Relaxed structures from a DFT study of an adlayer of atomic N on Ni/Si-terminated NiSi(010) (axes b < a < c)

They can include metastable forms and reference structures, such as a clean host or a free molecule. Learned potentials proposed many of the starting structures, and made any amorphous part.

A slab (N18Ni40Si40), relaxed in rev-vdW-DF2 with the first 32 atoms held:
98
Lattice="11.2008 0 0 -5.6004 10.3126 0 0 0 22.5" pbc="T T F"
Ni 1.742 0.04 6
Ni 7.342 0.04 6
Si -0.473 0.931 6
Si 5.128 0.931 6
Ni 1.058 2.618 6
Ni 6.659 2.618 6
Si 3.273 3.509 6
Si 8.873 3.509 6
Ni 1.742 5.196 6
Ni 7.343 5.196 6
Si -0.473 6.087 6
Si 5.128 6.087 6
Ni 1.058 7.774 6
Ni 6.659 7.774 6
Si -2.328 8.666 6
Si 3.273 8.666 6
Si 2.328 1.647 7.682
Si 7.928 1.647 7.682
Ni -1.058 2.538 7.682
Ni 4.542 2.538 7.682
Si 0.473 4.225 7.682
Si 6.073 4.225 7.682
Ni -1.742 5.117 7.682
Ni 3.858 5.117 7.682
Si -3.273 6.803 7.682
Si 2.328 6.803 7.682
Ni -1.058 7.695 7.682
Ni 4.542 7.695 7.682
Si 0.473 9.382 7.682
Si 6.073 9.382 7.682
Ni -1.742 10.273 7.682
Ni 3.858 10.273 7.682
Ni 6.668 2.597 9.314
Si 3.232 3.528 9.311
Si 8.88 3.522 9.321
Si -0.464 6.074 9.343
Si 5.228 6.085 9.308
Ni 1.079 7.801 9.349
Si -2.363 8.695 9.33
Si 3.27 8.686 9.324
Ni 7.345 0.035 9.379
Ni 1.694 0.089 9.36
Si 5.13 0.899 9.383
Si -0.528 0.997 9.415
Ni 1.004 2.656 9.356
Ni 1.687 5.202 9.425
Ni 6.697 7.811 9.393
Ni 7.352 5.194 9.491
Ni 4.598 2.627 10.841
Ni 3.881 5.157 10.799
Si 2.371 1.701 10.891
Si 2.406 6.824 10.917
Ni -1.05 7.698 10.872
Ni 4.586 7.699 10.878
Ni -1.669 5.107 10.986
Si -3.183 6.835 11.049
Ni -1.807 10.212 10.963
Ni 3.884 10.24 11.004
Ni -1.279 2.537 11.075
Si 0.423 4.211 11.123
Si 0.413 9.349 11.107
Si -5.096 9.443 11.079
Si 7.591 1.275 11.273
Si 6.591 3.938 11.291
N 7.911 2.838 12.006
N 6.491 0.305 12.352
N 1.939 2.267 12.543
N 2.131 7.325 12.608
Si 3.342 3.262 12.694
Ni 1.959 0.227 12.773
N 6.16 4.772 12.793
Si 4.779 5.777 12.787
N -3.437 7.267 12.763
N 4.753 2.381 12.901
Si 3.55 8.305 12.921
N -1.905 4.982 12.968
Ni 0.392 7.668 13.012
Si -1.942 8.239 13.016
Si 10.207 0.656 13.144
N -1.816 9.977 13.061
N 3.372 4.863 13.222
Ni 6.423 8.531 13.174
Ni 0.632 3.442 13.345
Si 5.062 0.779 13.383
Si 8.829 3.356 13.44
Ni 1.649 5.597 13.409
N 4.878 7.354 13.443
N -1.008 2.325 13.46
N 3.351 9.854 13.595
N -5.162 10.214 13.636
Ni 7.641 5.527 13.77
Si -0.769 5.84 13.926
Ni 7.372 0.339 14.047
Ni 6.145 3.067 14.026
N -1.047 7.482 14.254
N 0.401 4.793 14.538
N 7.703 3.862 14.648
N 6.029 1.28 14.746

A slab (N18Ni40Si40), relaxed in rev-vdW-DF2 with the first 32 atoms held:
98
Lattice="11.2008 0 0 -5.6004 10.3126 0 0 0 22.5" pbc="T T F"
Ni 1.742 0.04 6
Ni 7.342 0.04 6
Si -0.473 0.931 6
Si 5.128 0.931 6
Ni 1.058 2.618 6
Ni 6.659 2.618 6
Si 3.273 3.509 6
Si 8.873 3.509 6
Ni 1.742 5.196 6
Ni 7.343 5.196 6
Si -0.473 6.087 6
Si 5.128 6.087 6
Ni 1.058 7.774 6
Ni 6.659 7.774 6
Si -2.328 8.666 6
Si 3.273 8.666 6
Si 2.328 1.647 7.682
Si 7.928 1.647 7.682
Ni -1.058 2.538 7.682
Ni 4.542 2.538 7.682
Si 0.473 4.225 7.682
Si 6.073 4.225 7.682
Ni -1.742 5.117 7.682
Ni 3.858 5.117 7.682
Si -3.273 6.803 7.682
Si 2.328 6.803 7.682
Ni -1.058 7.695 7.682
Ni 4.542 7.695 7.682
Si 0.473 9.382 7.682
Si 6.073 9.382 7.682
Ni -1.742 10.273 7.682
Ni 3.858 10.273 7.682
Ni 1.721 0.048 9.337
Ni 1.016 2.636 9.333
Si 3.197 3.499 9.277
Si 5.246 6.093 9.267
Si -2.329 8.688 9.342
Si 3.238 8.734 9.318
Si -0.482 0.93 9.37
Si 5.115 0.908 9.381
Ni 6.682 2.639 9.384
Si 8.926 3.515 9.411
Ni 1.713 5.215 9.405
Ni 7.379 5.209 9.435
Si -0.455 6.073 9.357
Ni 1.057 7.819 9.366
Ni 6.721 7.811 9.38
Ni 7.314 0.083 9.457
Ni 3.875 5.14 10.746
Ni 4.49 2.543 10.835
Ni 4.582 7.693 10.787
Si 2.303 1.684 10.902
Si 2.401 6.848 10.9
Ni -1.043 7.682 10.911
Si 8.007 1.682 10.987
Ni -1.011 2.458 11.022
Si 6.018 4.243 11.015
Ni -1.639 5.073 10.998
Si -3.179 6.782 11.029
Si 0.39 9.426 11.042
Ni -1.848 10.197 11.002
Ni 3.94 10.215 11.024
Si 0.489 4.22 11.095
Si -5.079 9.388 11.062
N 1.933 2.171 12.59
N 7.755 2.186 12.624
N 2.157 7.317 12.602
Ni 1.744 0.157 12.713
N 6.09 4.677 12.727
N -3.542 7.152 12.732
Si 3.384 3.081 12.8
Si 3.633 8.236 12.841
N 0.588 9.675 12.786
N 4.759 2.092 12.867
N -1.927 4.828 12.942
Si 4.684 5.651 12.905
Si -2.084 8.133 13.038
N 3.438 9.914 13.14
Si 10.466 0.594 13.211
Ni 0.473 7.749 13.18
Ni 6.31 8.417 13.218
N -2.084 9.854 13.189
Ni 0.7 3.424 13.335
N -0.84 2.288 13.426
N 3.341 4.675 13.382
Ni 1.641 5.625 13.367
Si 4.95 0.46 13.462
Si 8.889 3.191 13.481
N 4.806 7.228 13.574
Ni 7.455 0.437 13.691
Ni 7.611 5.376 13.669
Ni 6.245 2.844 13.825
Si -0.766 5.754 13.831
N -5.131 10.023 14.004
N -1.112 7.369 14.203
N 0.425 4.765 14.506
N 6.105 1.125 14.647
N 7.69 3.79 14.617
